Relaxed point defects in In2HfO5 (Cmcm)

Each is one defect in a periodic cell, named by the atoms that it adds and removes. Nearby atoms may have rearranged, and its site needn't be the most stable one. Unless it was free, the lattice is the bulk crystal's, which may come from another functional.

O in place of one In atom (Hf10In19O51, charge -5), loosely relaxed in r2SCAN:
80
Lattice="0 0 -10.7404 0 10.7583 0 9.8886 5.3792 0" pbc="T T T"
In 1.977 6.759 -10.049
In 5.984 6.887 -10.032
In 7.915 12.127 -10.038
In 3.904 12.271 -10.031
O 2.009 2.289 -9.881
O 0 7.449 -9.872
O 3.961 7.586 -9.931
O 7.878 7.662 -9.882
O 5.933 12.963 -9.934
O 2.532 4.869 -9.517
O 5.988 4.859 -9.457
O 3.896 10.242 -9.458
O 7.336 10.242 -9.514
O 0.002 10.117 -9.342
O 9.876 9.898 -8.846
Hf 1.627 3.504 -8.22
Hf 8.239 8.876 -8.213
Hf 5.922 3.404 -8.083
O 2.001 8.043 -8.052
Hf 0.001 8.732 -8.059
Hf 3.971 8.787 -8.084
O 7.891 13.415 -8.052
O 4.047 2.638 -8.042
O 5.852 8.024 -8.039
O 9.882 7.723 -7.832
O 2.015 4.807 -6.659
O 5.938 4.829 -6.676
O 3.955 10.21 -6.676
O 7.865 10.184 -6.654
O 9.885 15.459 -6.598
O 2.003 2.158 -6.242
O 0.001 7.426 -6.186
O 3.932 7.526 -6.234
O 7.881 7.535 -6.236
O 5.958 12.906 -6.229
In 5.939 6.856 -6.119
In 3.947 12.239 -6.122
In -0.001 1.359 -6.045
In 1.981 6.773 -6.048
In 7.909 12.151 -6.043
In 1.978 3.818 -4.75
In 5.949 3.876 -4.717
In 0.001 9.218 -4.656
In 7.91 9.195 -4.746
In 3.942 9.257 -4.718
O 0 3.178 -4.495
O 3.991 3.199 -4.471
O 1.989 8.55 -4.483
O 5.896 8.577 -4.469
O 7.903 13.927 -4.48
O 0.006 0.479 -4.151
O 2.027 5.829 -4.079
O 5.887 5.869 -4.124
O 3.996 11.25 -4.125
O 7.864 11.205 -4.074
O 2.02 2.504 -2.756
O 0.003 7.872 -2.789
O 7.87 7.876 -2.76
Hf 0.001 1.908 -2.653
Hf 1.961 7.262 -2.675
Hf 5.921 7.292 -2.7
O 3.923 7.965 -2.693
Hf 7.933 12.641 -2.672
Hf 3.968 12.672 -2.701
O 5.966 13.339 -2.695
O 0.002 0.411 -1.491
O -0.001 3.47 -1.278
O 1.958 5.859 -1.294
O 5.916 5.88 -1.282
O 7.938 11.24 -1.287
O 3.969 11.261 -1.282
O 3.975 3.224 -1.005
O 5.918 8.604 -1.007
O 1.935 8.575 -0.914
O 7.957 13.959 -0.921
In 5.955 3.884 -0.68
In 3.939 9.266 -0.681
In 1.945 3.841 -0.621
In 7.947 9.22 -0.612
In 0.001 9.417 -0.517

O in place of one In atom (Hf10In19O51, charge +2, atomic moments summing to 0.8 μB), loosely relaxed in r2SCAN:
80
Lattice="0 0 -10.7404 0 10.7583 0 9.8886 5.3792 0" pbc="T T T"
O 0.004 0.879 -10.456
In 5.878 6.835 -10.062
In 4.008 12.213 -10.06
In 1.974 6.867 -10.03
In 7.913 12.249 -10.03
O 2.013 2.247 -9.894
O 3.93 7.573 -9.852
O 7.87 7.632 -9.891
O 5.957 12.951 -9.85
O 0 7.712 -9.809
O 0.007 10.508 -9.753
O 1.896 4.867 -9.451
O 5.937 4.864 -9.45
O 3.949 10.242 -9.449
O 7.994 10.251 -9.449
O 3.917 2.742 -8.099
O 5.97 8.123 -8.099
Hf 1.918 3.462 -8.031
Hf 5.901 3.451 -8.048
O 1.98 8.147 -8.035
Hf 3.986 8.829 -8.047
Hf 7.97 8.844 -8.03
O 7.908 13.529 -8.037
O -0.001 2.826 -7.911
Hf 0 8.693 -7.87
O 5.924 4.866 -6.654
O 0.001 10.242 -6.665
O 3.967 10.245 -6.653
O 2.019 4.875 -6.643
O 7.874 10.255 -6.641
O 3.981 7.561 -6.273
O 5.907 12.939 -6.275
O 9.887 12.851 -6.285
O 1.977 2.178 -6.22
O 7.91 7.558 -6.22
In -0.001 1.486 -6.038
In 2.037 6.84 -6.008
In 5.943 6.848 -6.036
In 3.944 12.228 -6.037
In 7.85 12.219 -6.007
In 2.027 3.896 -4.7
In 5.931 3.908 -4.7
In 3.958 9.287 -4.699
In 7.863 9.275 -4.7
In 0 9.303 -4.637
O 0.001 3.246 -4.477
O 3.983 3.186 -4.48
O 1.967 8.564 -4.509
O 5.907 8.565 -4.479
O 7.922 13.943 -4.509
O 2.027 5.873 -4.063
O 5.939 5.883 -4.076
O 3.947 11.263 -4.076
O 7.862 11.252 -4.062
O 9.887 5.88 -3.964
Hf -0.001 2.115 -2.759
O 2.008 2.623 -2.717
Hf 2.026 7.294 -2.69
Hf 5.934 7.296 -2.684
O -0.001 7.976 -2.703
O 3.966 8.011 -2.665
O 7.88 8.001 -2.717
Hf 3.955 12.675 -2.684
Hf 7.862 12.673 -2.69
O 5.923 13.39 -2.663
O 5.904 5.885 -1.274
O 3.983 11.265 -1.274
O 1.989 5.938 -1.245
O 7.899 11.318 -1.244
O 0.004 0.533 -1.092
O 9.887 8.756 -1.15
O 1.994 8.611 -0.907
O 7.894 13.99 -0.905
O 3.914 3.185 -0.835
O 5.973 8.565 -0.836
In 0 9.076 -0.801
In 1.935 3.932 -0.689
In 5.901 3.899 -0.67
In 3.987 9.281 -0.67
In 7.952 9.314 -0.687

O in place of one In atom (Hf10In19O51, charge -2, atomic moments summing to 0.8 μB), loosely relaxed in r2SCAN:
80
Lattice="0 0 -10.7404 0 10.7583 0 9.8886 5.3792 0" pbc="T T T"
In 1.983 6.906 -10.091
In 5.959 6.892 -10.071
In 3.928 12.274 -10.072
In 7.904 12.283 -10.092
O 3.972 7.592 -9.883
O 5.916 12.97 -9.883
O 9.886 13.074 -9.882
O 2.076 2.349 -9.836
O 7.816 7.722 -9.834
O 5.924 4.885 -9.458
O 3.963 10.266 -9.459
O 1.87 4.965 -9.422
O 8.013 10.341 -9.422
O 9.862 15.579 -9.404
O 0.049 0.763 -9.099
Hf 1.947 3.457 -8.094
Hf 5.922 3.455 -8.058
O 1.991 8.092 -8.053
Hf 3.964 8.834 -8.058
Hf 7.944 8.833 -8.092
O 7.893 13.465 -8.052
O 4.007 2.765 -8.005
O 5.881 8.144 -8.008
Hf 9.886 14.015 -7.938
O 0.001 3.076 -7.784
O 5.971 4.871 -6.661
O 3.92 10.25 -6.661
O 9.882 15.52 -6.681
O 2.185 4.856 -6.629
O 7.707 10.233 -6.628
O 2.001 2.133 -6.314
O 7.887 7.51 -6.313
O 9.887 12.78 -6.271
In 0.002 1.466 -6.189
O 3.943 7.571 -6.238
O 5.944 12.949 -6.236
In 5.922 6.868 -6.059
In 3.964 12.248 -6.058
In 2.014 6.805 -6.003
In 7.871 12.182 -6.003
In 1.977 3.853 -4.72
In 5.948 3.9 -4.704
In 7.914 9.231 -4.719
In -0.001 9.324 -4.653
In 3.941 9.281 -4.704
O 0.001 3.211 -4.554
O 3.976 3.2 -4.498
O 1.952 8.566 -4.503
O 5.912 8.579 -4.499
O 7.937 13.946 -4.5
O 0.005 0.573 -4.252
O 1.967 5.859 -4.055
O 5.883 5.884 -4.097
O 7.919 11.237 -4.056
O 4.002 11.263 -4.096
O 2.01 2.549 -2.779
O 7.878 7.924 -2.781
Hf 0 1.933 -2.703
Hf 1.979 7.289 -2.674
Hf 5.933 7.323 -2.701
O -0.001 7.963 -2.686
O 3.932 8.013 -2.711
Hf 3.954 12.703 -2.701
Hf 7.908 12.665 -2.675
O 5.957 13.39 -2.711
O 9.885 5.811 -1.533
O 0 3.482 -1.278
O 2.043 5.903 -1.265
O 5.918 5.914 -1.286
O 3.97 11.293 -1.285
O 7.844 11.278 -1.266
O 3.943 3.26 -0.973
O 5.948 8.637 -0.971
O 1.981 8.614 -0.896
O 7.905 13.989 -0.898
In 5.912 3.923 -0.69
In 3.976 9.301 -0.691
In 9.886 14.744 -0.741
In 1.913 3.871 -0.617
In 7.977 9.248 -0.614

O in place of one In atom (Hf10In19O51, charge -4, atomic moments summing to 0.9 μB), loosely relaxed in r2SCAN:
80
Lattice="0 0 -10.7404 0 10.7583 0 9.8886 5.3792 0" pbc="T T T"
In 2.009 6.798 -10.062
In 5.982 6.871 -10.058
In 7.88 12.179 -10.061
In 3.905 12.25 -10.059
O 2.024 2.267 -9.882
O 3.985 7.58 -9.913
O 7.863 7.646 -9.881
O 5.902 12.959 -9.913
O 0 7.369 -9.806
O 2.48 4.88 -9.483
O 5.967 4.856 -9.462
O 3.921 10.236 -9.463
O 7.408 10.26 -9.482
O 9.884 15.482 -9.367
O -0.001 4.297 -8.845
Hf 1.823 3.433 -8.17
Hf 8.064 8.812 -8.169
Hf 5.912 3.419 -8.08
O 2.008 8.058 -8.055
Hf 0 8.744 -8.069
Hf 3.976 8.799 -8.081
O 7.88 13.436 -8.055
O 4 2.695 -8.027
O 5.887 8.073 -8.026
O 0 2.516 -7.834
O 2.038 4.813 -6.653
O 5.936 4.835 -6.671
O 3.956 10.215 -6.672
O 7.851 10.191 -6.652
O 0 10.116 -6.616
O 2.004 2.138 -6.276
O 7.883 7.516 -6.275
O -0.001 7.441 -6.203
O 3.936 7.529 -6.246
O 5.951 12.909 -6.245
In 0 1.386 -6.059
In 5.929 6.849 -6.101
In 3.957 12.23 -6.101
In 1.982 6.786 -6.046
In 7.905 12.164 -6.046
In 1.976 3.83 -4.735
In 5.947 3.874 -4.715
In 0.001 9.23 -4.674
In 7.913 9.207 -4.735
In 3.942 9.253 -4.716
O 0.001 3.164 -4.53
O 3.984 3.186 -4.488
O 1.985 8.545 -4.484
O 5.905 8.564 -4.488
O 7.905 13.924 -4.484
O 0.001 0.488 -4.165
O 2.005 5.834 -4.076
O 5.884 5.867 -4.122
O 4.002 11.246 -4.123
O 7.882 11.212 -4.076
O 2.018 2.505 -2.774
O 0 7.889 -2.767
O 7.871 7.882 -2.776
Hf 0 1.904 -2.657
Hf 1.956 7.258 -2.672
Hf 5.926 7.292 -2.702
O 3.924 7.978 -2.689
Hf 7.933 12.636 -2.672
Hf 3.963 12.672 -2.702
O 5.965 13.355 -2.69
O 0.001 0.42 -1.495
O 0 3.492 -1.295
O 1.985 5.858 -1.284
O 5.916 5.873 -1.296
O 7.902 11.237 -1.282
O 3.972 11.252 -1.297
O 3.962 3.219 -0.999
O 5.928 8.599 -0.999
O 1.937 8.561 -0.887
O 7.953 13.94 -0.888
In 5.943 3.882 -0.682
In 3.947 9.262 -0.682
In 1.936 3.834 -0.615
In 7.954 9.214 -0.613
In 0.001 9.419 -0.538

Hf in place of one O atom (Hf11In20O49, charge +2), loosely relaxed in r2SCAN:
80
Lattice="0 0 -10.7404 0 10.7583 0 9.8886 5.3792 0" pbc="T T T"
In 0.055 1.509 -10.081
In 5.938 6.95 -10.139
In 3.941 12.25 -10.056
In 2.062 6.869 -10.045
In 7.907 12.288 -10.029
O 7.946 7.596 -9.855
O 1.98 2.207 -9.797
O 0.041 7.534 -9.769
O 4.02 7.611 -9.811
O 5.918 12.973 -9.754
O 2.018 4.89 -9.414
O 6.073 4.911 -9.384
O 4.001 10.275 -9.421
O 7.94 10.294 -9.417
O 9.876 15.613 -9.398
In 7.863 5.548 -8.142
O 3.899 2.771 -7.965
Hf 5.828 3.361 -7.973
Hf 1.965 3.51 -7.99
O 2.084 8.098 -8.022
O 6.009 8.208 -7.955
O 9.887 8.155 -7.951
Hf 0.148 8.692 -8.007
Hf 4.031 8.884 -7.994
Hf 7.938 8.942 -7.982
O 7.933 13.681 -7.995
O 5.952 4.921 -6.653
O 1.953 4.878 -6.578
O 0.247 10.23 -6.623
O 3.977 10.304 -6.606
O 7.988 10.32 -6.588
O 1.877 2.094 -6.281
Hf 0.013 1.393 -6.196
O 0.05 7.578 -6.224
O 4.013 7.622 -6.18
O 5.92 12.971 -6.21
O 8.043 7.643 -6.073
In 2.065 6.865 -5.953
In 7.924 12.303 -5.961
In 5.99 6.966 -5.934
In 3.897 12.281 -5.948
In 1.656 3.938 -4.579
In 5.858 3.941 -4.647
In 0.049 9.298 -4.604
In 4.041 9.322 -4.64
In 8.208 9.335 -4.584
O 3.825 3.24 -4.474
O 7.928 14.055 -4.466
O 2.019 8.643 -4.419
O 6.065 8.665 -4.419
O 0.001 0.711 -4.247
O 5.955 5.93 -4.054
O 2.025 5.941 -4.022
O 3.967 11.303 -4.026
O 7.947 11.344 -4.03
Hf 5.987 7.381 -2.684
O 4.003 8.042 -2.655
Hf 3.951 12.744 -2.665
O 5.937 13.461 -2.678
Hf 0.035 1.888 -2.591
O 1.958 2.584 -2.581
Hf 2.032 7.355 -2.641
O 8.009 8.005 -2.649
O 0.02 8.076 -2.63
Hf 7.916 12.758 -2.648
O 0.027 0.468 -1.275
O 5.968 5.934 -1.27
O 3.962 11.318 -1.26
O 2.012 5.923 -1.245
O 7.929 11.339 -1.242
O 0.029 3.214 -0.851
O 5.984 8.648 -0.896
O 3.98 3.237 -0.833
O 2.019 8.598 -0.816
O 7.918 13.99 -0.805
In 5.943 3.949 -0.654
In 3.993 9.334 -0.653
In 7.958 9.349 -0.65
In 2.002 3.939 -0.632
In 0.034 9.237 -0.616

Hf in place of one O atom (Hf11In20O49, charge +4), loosely relaxed in r2SCAN:
80
Lattice="0 0 -10.7404 0 10.7583 0 9.8886 5.3792 0" pbc="T T T"
In 1.991 6.86 -10.057
In 5.954 6.855 -10.064
In 3.934 12.234 -10.065
In 7.897 12.241 -10.058
O 1.902 2.205 -9.917
In 9.887 6.726 -9.852
O 0 7.526 -9.902
O 3.956 7.567 -9.909
O 7.985 7.585 -9.917
O 5.932 12.947 -9.911
O 2.01 4.872 -9.504
O 7.88 10.252 -9.504
O 5.984 4.871 -9.432
O 0.001 10.135 -9.409
O 3.908 10.25 -9.432
O 3.937 2.748 -8.082
O 0 2.769 -8.078
Hf 5.936 3.433 -8.057
Hf 1.992 3.484 -8.061
O 1.988 8.029 -8.052
O 5.951 8.128 -8.081
Hf 3.953 8.812 -8.057
Hf 7.897 8.864 -8.061
O 7.9 13.408 -8.052
Hf 0 8.679 -8.042
O 5.933 4.854 -6.677
O 0 10.124 -6.683
O 3.958 10.234 -6.677
O 1.975 4.847 -6.613
O 7.911 10.227 -6.611
O 1.914 2.129 -6.31
O 7.973 7.509 -6.31
In -0.001 1.331 -6.226
O 0 7.507 -6.212
O 3.965 7.552 -6.206
O 5.923 12.932 -6.206
In 5.963 6.841 -6.054
In 3.925 12.22 -6.054
In 1.991 6.83 -6.031
In 7.897 12.21 -6.033
In 1.759 3.75 -4.747
In 5.798 3.899 -4.746
In 8.127 9.13 -4.746
In 0.001 9.241 -4.741
In 4.092 9.278 -4.747
O 3.806 3.191 -4.505
O 6.083 8.57 -4.507
O 1.998 8.588 -4.443
O 7.892 13.965 -4.444
O 9.885 5.929 -4.176
O 5.91 5.861 -4.105
O 3.985 11.24 -4.105
O 1.591 5.878 -3.946
O 8.3 11.255 -3.945
O 1.916 2.489 -2.666
Hf 6.002 7.265 -2.713
Hf 2.138 7.515 -2.696
O 7.973 7.876 -2.668
O 4.06 8.012 -2.737
Hf 3.888 12.644 -2.713
Hf 7.752 12.894 -2.697
O 5.83 13.396 -2.733
Hf 0 1.771 -2.634
Hf 0.001 5.459 -2.629
O 0.001 7.747 -2.649
O 0 3.723 -1.446
O 1.664 5.912 -1.384
O 8.224 11.292 -1.384
O 5.913 5.893 -1.273
O 3.974 11.271 -1.273
O 0 0.538 -1.151
O 2.002 8.611 -0.957
O 7.89 13.992 -0.958
O 3.933 3.2 -0.912
O 5.957 8.578 -0.913
In 2.01 3.853 -0.642
In 5.872 3.935 -0.628
In 0.002 9.237 -0.615
In 7.879 9.234 -0.642
In 4.018 9.313 -0.627

Hf in place of one O atom (Hf11In20O49, charge +6), loosely relaxed in r2SCAN:
80
Lattice="0 0 -10.7404 0 10.7583 0 9.8886 5.3792 0" pbc="T T T"
In 0.121 1.429 -10.248
In 2.023 6.89 -10.135
In 5.893 6.908 -10.135
In 3.91 12.262 -10.1
In 7.913 12.252 -10.119
O 0.016 7.589 -9.852
O 3.974 7.597 -9.847
O 5.929 13.007 -9.828
O 1.885 2.189 -9.6
O 7.929 10.197 -9.554
O 1.946 4.911 -9.504
O 3.944 10.304 -9.467
O 8.117 7.299 -9.358
O 6.451 4.988 -9.324
O 9.523 15.656 -9.33
O 4.036 2.942 -8.057
Hf 5.98 3.346 -8.056
Hf 2.213 3.605 -8.055
Hf 8.021 5.635 -8.055
O 2.017 8.139 -8.056
O 5.868 8.203 -8.055
Hf 0.095 8.641 -8.055
Hf 3.908 8.909 -8.055
Hf 7.655 8.985 -8.056
O 7.952 13.521 -8.055
O 6.451 4.988 -6.786
O 8.117 7.299 -6.753
O 9.524 15.656 -6.782
O 1.956 4.91 -6.605
O 7.93 10.197 -6.557
O 3.944 10.304 -6.644
O 1.884 2.188 -6.513
O 0.016 7.588 -6.259
O 3.974 7.598 -6.263
O 5.928 13.008 -6.283
In 2.023 6.89 -5.975
In 5.893 6.909 -5.976
In 3.909 12.262 -6.011
In 7.912 12.252 -5.992
In 0.121 1.429 -5.863
In 5.921 3.885 -4.667
In 3.996 9.316 -4.688
In 9.882 14.594 -4.654
O 3.908 3.201 -4.578
In 1.956 3.985 -4.643
O 6.031 8.539 -4.551
O 9.874 8.529 -4.514
O 1.999 8.616 -4.506
In 7.949 9.376 -4.537
O 7.895 13.968 -4.5
O 0.057 0.441 -4.06
O 1.968 5.944 -4.051
O 5.893 5.873 -4.119
O 3.962 11.299 -4.079
O 7.906 11.337 -4.059
Hf 0.026 1.897 -2.685
O 1.955 2.667 -2.685
Hf 5.937 7.273 -2.685
Hf 2.007 7.383 -2.684
O 7.935 8.001 -2.685
O 0.001 8.05 -2.685
O 4.03 8.063 -2.685
Hf 3.938 12.697 -2.685
Hf 7.895 12.777 -2.685
O 5.889 13.465 -2.685
O 0.057 0.441 -1.311
O 1.977 5.943 -1.319
O 5.896 5.873 -1.252
O 3.965 11.299 -1.291
O 7.908 11.337 -1.312
O 9.873 8.529 -0.857
O 1.998 8.616 -0.863
O 7.895 13.968 -0.871
O 3.908 3.201 -0.792
O 6.031 8.539 -0.819
In 7.949 9.375 -0.834
In 5.921 3.884 -0.704
In 1.955 3.984 -0.726
In 3.995 9.316 -0.682
In 9.881 14.595 -0.716

Hf in place of one O atom (Hf11In20O49, charge +3, atomic moments summing to 0.7 μB), relaxed in r2SCAN:
80
Lattice="0 0 -10.7404 0 10.7583 0 9.8886 5.3792 0" pbc="T T T"
In 0.088 1.517 -10.058
In 5.902 6.937 -10.123
In 3.936 12.265 -10.072
In 2.05 6.892 -10.049
In 7.909 12.254 -10.034
O 1.992 2.236 -9.777
O 0.035 7.556 -9.769
O 3.993 7.629 -9.81
O 5.916 12.96 -9.772
O 7.944 7.275 -9.541
O 7.956 10.2 -9.502
O 2.009 4.917 -9.405
O 6.109 4.9 -9.371
O 3.969 10.302 -9.431
O 9.695 15.643 -9.349
In 7.859 5.532 -8.128
Hf 5.854 3.327 -7.998
Hf 1.981 3.545 -7.983
O 2.046 8.166 -8.009
O 5.965 8.262 -7.982
Hf 0.103 8.688 -8.009
Hf 4.008 8.923 -8.003
Hf 7.916 8.921 -8.008
O 7.928 13.552 -8.003
O 0.032 2.791 -7.892
O 3.912 2.804 -7.945
O 6.15 4.928 -6.706
O 9.828 15.73 -6.695
O 1.963 4.912 -6.559
O 3.961 10.322 -6.596
O 7.973 10.254 -6.576
O 7.979 7.23 -6.509
O 1.92 2.16 -6.198
O 0.043 7.632 -6.206
O 3.991 7.641 -6.184
O 5.937 12.986 -6.203
Hf 0.056 1.487 -6.089
In 7.928 12.271 -5.967
In 2.047 6.906 -5.945
In 5.932 6.957 -5.948
In 3.936 12.29 -5.943
In 5.913 3.939 -4.656
In 1.82 3.963 -4.582
In 0.038 9.31 -4.608
In 4.074 9.336 -4.637
In 8.272 9.333 -4.581
O 3.886 3.265 -4.467
O 6.143 8.624 -4.468
O 7.938 14.045 -4.461
O 2.023 8.679 -4.427
O 0.032 0.701 -4.204
O 5.921 5.924 -4.068
O 1.978 5.966 -4.015
O 3.999 11.319 -4.022
O 7.989 11.335 -4.031
Hf 5.985 7.353 -2.682
O 4.025 8.072 -2.666
Hf 3.966 12.76 -2.662
Hf 7.926 12.777 -2.663
O 5.941 13.455 -2.676
Hf 0.033 1.877 -2.558
O 1.928 2.662 -2.641
Hf 2.025 7.392 -2.635
O 8.002 7.967 -2.583
O 0.025 8.101 -2.636
O 1.99 5.946 -1.251
O 5.947 5.927 -1.266
O 3.958 11.328 -1.271
O 7.94 11.361 -1.26
O 0.095 0.473 -1.238
O 6.005 8.618 -0.851
O 0.002 3.193 -0.792
O 3.962 3.248 -0.842
O 2.013 8.622 -0.818
In 7.95 9.385 -0.758
O 7.916 13.982 -0.815
In 5.946 3.939 -0.658
In 3.999 9.346 -0.652
In 1.991 3.969 -0.624
In 0.013 9.239 -0.61

Hf in place of one O atom (Hf11In20O49, charge +5, atomic moments summing to 0.6 μB), loosely relaxed in r2SCAN:
80
Lattice="0 0 -10.7404 0 10.7583 0 9.8886 5.3792 0" pbc="T T T"
In 5.954 6.845 -10.07
In 3.934 12.224 -10.07
In 1.993 6.868 -10.041
In 7.896 12.248 -10.042
In -0.001 1.355 -9.857
O 1.905 2.209 -9.904
O 0.001 7.53 -9.907
O 3.964 7.571 -9.921
O 7.982 7.589 -9.904
O 5.925 12.951 -9.922
O 2.003 4.88 -9.469
O 7.886 10.26 -9.469
O 5.951 4.864 -9.448
O 0 10.145 -9.431
O 3.939 10.244 -9.447
O 0 2.747 -8.056
O 3.929 2.735 -8.061
Hf 5.934 3.434 -8.068
O 1.985 8.045 -8.068
O 5.96 8.115 -8.06
Hf 0.001 8.705 -8.062
Hf 3.956 8.814 -8.067
O 7.904 13.424 -8.068
Hf 1.99 3.479 -8.049
Hf 7.898 8.858 -8.048
O 5.974 4.858 -6.69
O 0 10.156 -6.698
O 3.918 10.237 -6.689
O 1.985 4.856 -6.6
O 7.901 10.235 -6.599
In 0 1.36 -6.212
O 1.915 2.186 -6.225
O 0 7.53 -6.226
O 3.938 7.549 -6.221
O 7.973 7.565 -6.225
O 5.95 12.928 -6.221
In 1.971 6.842 -6.057
In 5.937 6.838 -6.065
In 3.95 12.218 -6.065
In 7.917 12.222 -6.058
In 5.886 3.902 -4.762
In 0 9.262 -4.77
In 4.002 9.282 -4.761
In 1.982 3.812 -4.732
In 7.904 9.19 -4.732
O 3.934 3.185 -4.508
O 5.953 8.563 -4.508
O 1.965 8.554 -4.425
O 7.925 13.932 -4.426
O -0.001 0.556 -4.178
O 5.931 5.861 -4.115
O 3.955 11.241 -4.115
O 1.571 5.81 -3.936
O 8.32 11.186 -3.936
O 1.896 2.559 -2.803
O 7.993 7.938 -2.804
Hf 5.997 7.26 -2.719
Hf 2.139 7.482 -2.678
O 4.051 7.972 -2.71
Hf 3.892 12.639 -2.719
Hf 7.752 12.861 -2.678
O 5.839 13.348 -2.709
Hf 0.001 1.771 -2.641
Hf 0.001 5.455 -2.567
O 0.001 7.66 -2.613
O -0.001 3.695 -1.413
O 1.68 5.89 -1.36
O 8.208 11.27 -1.36
O 5.963 5.888 -1.285
O 3.924 11.267 -1.285
O 0.002 0.551 -1.162
O 1.996 8.607 -0.973
O 7.895 13.988 -0.973
O 3.913 3.195 -0.935
O 5.976 8.573 -0.935
In 2.014 3.863 -0.602
In 5.867 3.926 -0.645
In 0.002 9.236 -0.624
In 7.875 9.243 -0.601
In 4.022 9.305 -0.644

Hf in place of one In atom (Hf11In19O50, charge +1), loosely relaxed in r2SCAN:
80
Lattice="0 0 -10.7404 0 10.7583 0 9.8886 5.3792 0" pbc="T T T"
In 1.967 6.859 -10.07
In 5.918 6.857 -10.071
In 3.969 12.237 -10.07
In 7.92 12.238 -10.07
Hf -0.001 1.493 -10.044
O 1.937 2.112 -9.852
O 7.95 7.491 -9.852
O 0 7.61 -9.853
O 3.94 7.555 -9.855
O 5.948 12.934 -9.854
O 1.958 4.846 -9.481
O 5.941 4.871 -9.459
O 7.927 10.225 -9.482
O 3.946 10.25 -9.458
O 9.886 15.719 -9.43
O -0.001 2.696 -8.162
O 3.939 2.762 -8.087
Hf 1.978 3.448 -8.064
Hf 5.932 3.452 -8.061
O 5.949 8.139 -8.086
O 1.971 8.159 -8.061
Hf 3.957 8.831 -8.061
Hf 7.909 8.828 -8.063
O 7.918 13.538 -8.062
Hf 0 8.835 -8.036
O 1.947 4.864 -6.672
O 5.927 4.868 -6.659
O 3.964 10.248 -6.659
O 7.942 10.243 -6.672
O 0.001 10.253 -6.634
O 1.956 2.181 -6.27
O -0.001 7.561 -6.275
O 3.964 7.554 -6.274
O 7.932 7.56 -6.27
O 5.924 12.933 -6.274
In 1.982 6.86 -6.052
In 7.906 12.239 -6.051
In 0 1.466 -5.991
In 5.942 6.856 -6.045
In 3.945 12.236 -6.045
In 1.974 3.909 -4.706
In 5.925 3.9 -4.704
In 0.001 9.264 -4.69
In 3.965 9.28 -4.705
In 7.914 9.288 -4.706
O 0 3.193 -4.46
O 3.944 3.198 -4.487
O 1.985 8.58 -4.493
O 5.945 8.577 -4.487
O 7.905 13.959 -4.493
O 1.981 5.895 -4.095
O 5.951 5.891 -4.087
O 3.934 11.271 -4.087
O 7.908 11.274 -4.094
O 0.001 0.489 -4.021
Hf 0 1.936 -2.671
O 1.964 2.632 -2.659
Hf 1.982 7.32 -2.698
Hf 5.934 7.303 -2.687
O 0 8.015 -2.693
O 3.964 7.994 -2.681
O 7.924 8.01 -2.659
Hf 3.954 12.684 -2.687
Hf 7.907 12.699 -2.698
O 5.925 13.373 -2.682
O 1.944 5.906 -1.293
O 5.933 5.889 -1.287
O 3.957 11.269 -1.287
O 7.947 11.286 -1.293
O 0.001 0.559 -1.172
O 3.945 3.191 -0.865
O 1.975 8.596 -0.898
O 5.944 8.57 -0.866
O 7.915 13.975 -0.898
O -0.001 3.14 -0.805
In 1.984 3.923 -0.706
In 5.93 3.899 -0.674
In 0.001 9.267 -0.69
In 3.96 9.28 -0.673
In 7.904 9.302 -0.706

In in place of one O atom (Hf10In21O49, charge +1), loosely relaxed in r2SCAN:
80
Lattice="0 0 -10.7404 0 10.7583 0 9.8886 5.3792 0" pbc="T T T"
In 2.011 6.84 -10.085
In 5.926 6.832 -10.085
In 3.959 12.213 -10.089
In 7.88 12.213 -10.089
In 0.004 1.415 -10.012
O 0.001 7.494 -9.904
O 3.966 7.562 -9.889
O 5.919 12.937 -9.892
O 1.997 2.128 -9.835
O 7.897 7.503 -9.85
O 5.919 4.847 -9.472
O 2.011 4.852 -9.481
O 3.972 10.233 -9.471
O 7.883 10.226 -9.498
O 9.887 15.553 -9.46
O 0.004 2.753 -8.106
O 3.964 2.754 -8.052
Hf 1.99 3.437 -8.077
Hf 5.93 3.433 -8.07
O 1.986 8.073 -8.079
O 5.92 8.142 -8.076
Hf 0.002 8.737 -8.075
Hf 3.961 8.819 -8.072
Hf 7.896 8.81 -8.09
O 7.907 13.455 -8.082
O 1.969 4.851 -6.677
O 5.917 4.856 -6.688
O 0.014 10.153 -6.686
O 3.964 10.243 -6.686
O 7.904 10.227 -6.695
O 7.935 7.458 -6.378
O 1.941 2.114 -6.314
In 9.883 6.753 -6.181
O 0.002 7.514 -6.246
O 3.974 7.559 -6.246
O 5.928 12.933 -6.246
In 2.004 6.836 -6.058
In 5.953 6.844 -6.065
In 3.94 12.231 -6.063
In 7.893 12.205 -6.061
In 1.772 3.805 -4.772
In 8.167 9.17 -4.8
In 5.843 3.898 -4.742
In 0.008 9.244 -4.72
In 4.072 9.275 -4.744
O 3.842 3.195 -4.521
O 2.017 8.611 -4.48
O 6.084 8.569 -4.52
O 7.887 13.984 -4.481
O 9.875 5.914 -4.163
O 1.936 5.901 -4.077
O 5.921 5.874 -4.113
O 4 11.252 -4.114
O 7.984 11.276 -4.078
O 4.046 8.041 -2.752
O 1.908 2.511 -2.725
In 0.007 5.175 -2.671
Hf 6.001 7.294 -2.725
Hf 2.116 7.42 -2.724
O 0.005 7.889 -2.7
O 7.981 7.889 -2.653
Hf 3.898 12.671 -2.732
Hf 7.787 12.792 -2.728
O 5.855 13.412 -2.744
Hf 0.001 1.77 -2.615
O 0.015 0.405 -1.267
O 2.011 5.902 -1.33
O 5.925 5.883 -1.309
O 3.944 11.265 -1.312
O 7.903 11.271 -1.339
O 3.925 3.184 -0.934
O 2.013 8.581 -0.941
O 5.956 8.563 -0.925
O 7.88 13.951 -0.938
O 0.013 3.082 -0.772
In 5.889 3.907 -0.682
In 0.002 9.181 -0.664
In 7.913 9.22 -0.652
In 4.002 9.291 -0.678
In 1.981 3.855 -0.641
